Relaxed surfaces of NaIrSSe (P3m1)

Miller indices refer to the conventional cell with roughly a = 3.7 Å, c = 6.3 Å. A slab's termination, or an adsorbate's site, needn't be the most stable one. Unless it was free, the lattice is the bulk crystal's, which may come from another functional.

A (0001) slab (4 Ir, 4 Na, 4 S and 4 Se atoms), relaxed in r2SCAN+rVV10 with the first 6 atoms held:
16
Lattice="3.7106 0 0 0 6.4269 0 0 0 27.554" pbc="T T F"
Se 1.855 1.071 11.713
Se 0 4.285 11.713
Na 0 0 13.777
Na 1.855 3.213 13.777
S 0 2.142 15.668
S 1.855 5.356 15.668
Na 0 6.417 7.629
S 0 2.147 9.291
S 1.855 5.354 9.308
Ir 1.855 3.202 10.435
Ir 0 0.012 10.477
Ir 0 0.013 16.833
Ir 1.855 3.2 16.819
Se 1.855 1.051 18.1
Se 0 4.302 18.07
Na 1.855 3.226 19.839

A (11-20) slab (7 Ir, 7 Na, 7 S and 7 Se atoms), relaxed in r2SCAN+rVV10:
28
Lattice="6.367 0 0 0 6.4269 0 0 0 25.9517" pbc="T T F"
Na 6.202 6.375 7.242
Se 4.189 2.066 7.319
S 1.8 4.41 7.539
Ir 2.917 6.425 7.623
Na 6.286 3.135 9.034
S 1.941 1.135 9.313
Ir 3.027 3.218 9.268
Se 4.254 5.337 9.261
Ir 3.06 0.014 11.125
Se 4.354 2.147 11.115
S 1.898 4.294 11.137
Na 0.016 6.417 11.096
S 1.93 1.091 12.976
Na 0.021 3.209 12.976
Ir 3.077 3.224 12.976
Se 4.331 5.358 12.976
Ir 3.06 0.014 14.827
Se 4.354 2.147 14.837
S 1.898 4.294 14.815
Na 0.016 6.417 14.856
S 1.941 1.135 16.639
Ir 3.027 3.218 16.684
Se 4.254 5.337 16.691
Na 6.286 3.135 16.918
Ir 2.917 6.425 18.329
S 1.8 4.41 18.413
Se 4.189 2.066 18.633
Na 6.202 6.375 18.71

A (0001) slab (2 Ir, 2 Na, 2 S and 2 Se atoms), relaxed in r2SCAN+rVV10 with the first 3 atoms held:
8
Lattice="3.7106 0 0 -1.8553 3.2134 0 0 0 25.4901" pbc="T T F"
Ir 0 0 10.455
Se 1.855 1.071 11.713
Na 0 0 13.777
Na 0 0 7.441
S 0 2.142 9.291
S 0 2.142 15.6
Ir 0 0 16.775
Se 1.855 1.071 18.025

A (10-12) slab (7 Ir, 7 Na, 7 S and 7 Se atoms), relaxed in r2SCAN+rVV10 with the first 12 atoms held:
28
Lattice="3.7106 0 0 0 9.0468 0 0 0 28.5952" pbc="T T F"
S 1.855 5.029 11.933
Ir 0 6.601 11.999
Na 1.855 2.176 12.097
Se 1.855 8.248 12.139
S 0 2.746 14.195
Ir 1.855 4.319 14.26
Se 0 5.965 14.4
Na 0 8.94 14.359
S 1.855 0.463 16.456
Ir 0 2.036 16.522
Na 1.855 6.657 16.621
Se 1.855 3.682 16.662
S 1.855 0.579 7.417
Se 1.855 3.778 7.509
Na 1.855 6.784 7.54
Ir 0 2.128 7.562
Na 0 4.472 9.719
S 0 7.338 9.667
Se 0 1.489 9.847
Ir 1.855 8.935 9.754
Na 0 4.367 18.834
S 0 7.273 18.763
Ir 1.855 8.771 18.788
Se 0 1.392 18.938
S 1.855 4.977 20.852
Ir 0 6.489 20.903
Na 1.855 2.149 21.082
Se 1.855 8.132 21.237

A (10-13) slab (14 Ir, 14 Na, 14 S and 14 Se atoms), relaxed in r2SCAN+rVV10 with the first 22 atoms held:
56
Lattice="7.4211 0 0 1.8553 11.5531 0 0 0 27.2167" pbc="T T F"
S 1.855 9.003 11.349
S 5.566 9.003 11.349
Ir 3.711 10.532 11.722
Ir 7.421 10.532 11.722
Se 3.711 0.566 12.181
Se 7.421 0.566 12.181
Na 3.711 3.491 12.723
Na 7.421 3.491 12.723
S 3.711 6.321 13.12
S 7.421 6.321 13.12
Ir 1.855 7.851 13.493
Ir 5.566 7.851 13.493
Se 3.711 9.438 13.952
Se 7.421 9.438 13.952
Na 1.855 0.81 14.494
Na 5.566 0.81 14.494
S 1.855 3.64 14.891
S 5.566 3.64 14.891
Ir 3.711 5.169 15.263
Ir 7.421 5.169 15.263
Se 1.855 6.757 15.723
Se 5.566 6.757 15.723
Na 7.421 0.344 7.381
S 3.71 2.891 7.844
S 7.422 2.93 7.861
Ir 1.865 4.376 8.312
Ir 5.556 4.376 8.31
Se 3.711 6.004 8.564
Se 7.421 6.024 8.555
Na 3.736 8.805 9.238
Na 7.394 8.811 9.234
S 1.846 0.124 9.56
S 5.575 0.124 9.56
Ir 3.711 1.683 9.948
Ir 7.421 1.703 9.987
Se 1.872 3.237 10.394
Se 5.549 3.237 10.392
Na 1.852 6.179 10.859
Na 5.57 6.173 10.863
Na 1.861 9.699 16.174
Na 5.561 9.705 16.171
S 3.718 1.018 16.709
S 7.414 1.018 16.708
Ir 1.855 2.478 17.039
Ir 5.566 2.48 17.053
Se 3.719 4.109 17.533
Se 7.413 4.11 17.533
Na 3.731 7.129 17.894
Na 7.4 7.143 17.891
S 3.712 9.832 18.275
S 7.421 9.859 18.268
Ir 1.844 11.318 18.614
Ir 5.578 11.319 18.615
Se 1.856 1.252 19.285
Se 5.567 1.307 19.282
Na 1.854 3.932 19.744

A (0001) slab (6 Ir, 6 Na, 6 S and 6 Se atoms), relaxed in r2SCAN+rVV10 with the first 9 atoms held:
24
Lattice="6.4269 0 0 3.2134 5.5658 0 0 0 27.554" pbc="T T F"
Se 4.285 0 11.713
Se 1.071 1.855 11.713
Se 4.285 3.711 11.713
Na 0 0 13.777
Na 3.213 1.855 13.777
Na 6.427 3.711 13.777
S 2.142 0 15.668
S 5.356 1.855 15.668
S 2.142 3.711 15.668
Na 0 0 7.572
Na 3.213 1.855 7.572
S 5.359 1.861 9.293
S 8.562 3.711 9.293
S 5.359 5.56 9.293
Ir 6.427 3.711 10.431
Ir 0 0 10.462
Ir 3.213 1.855 10.462
Ir 0 0 16.812
Ir 3.213 1.855 16.812
Ir 6.427 3.711 16.81
Se 4.297 0.022 18.083
Se 1.084 1.834 18.083
Se 4.259 3.711 18.083
Na 6.427 3.711 19.857
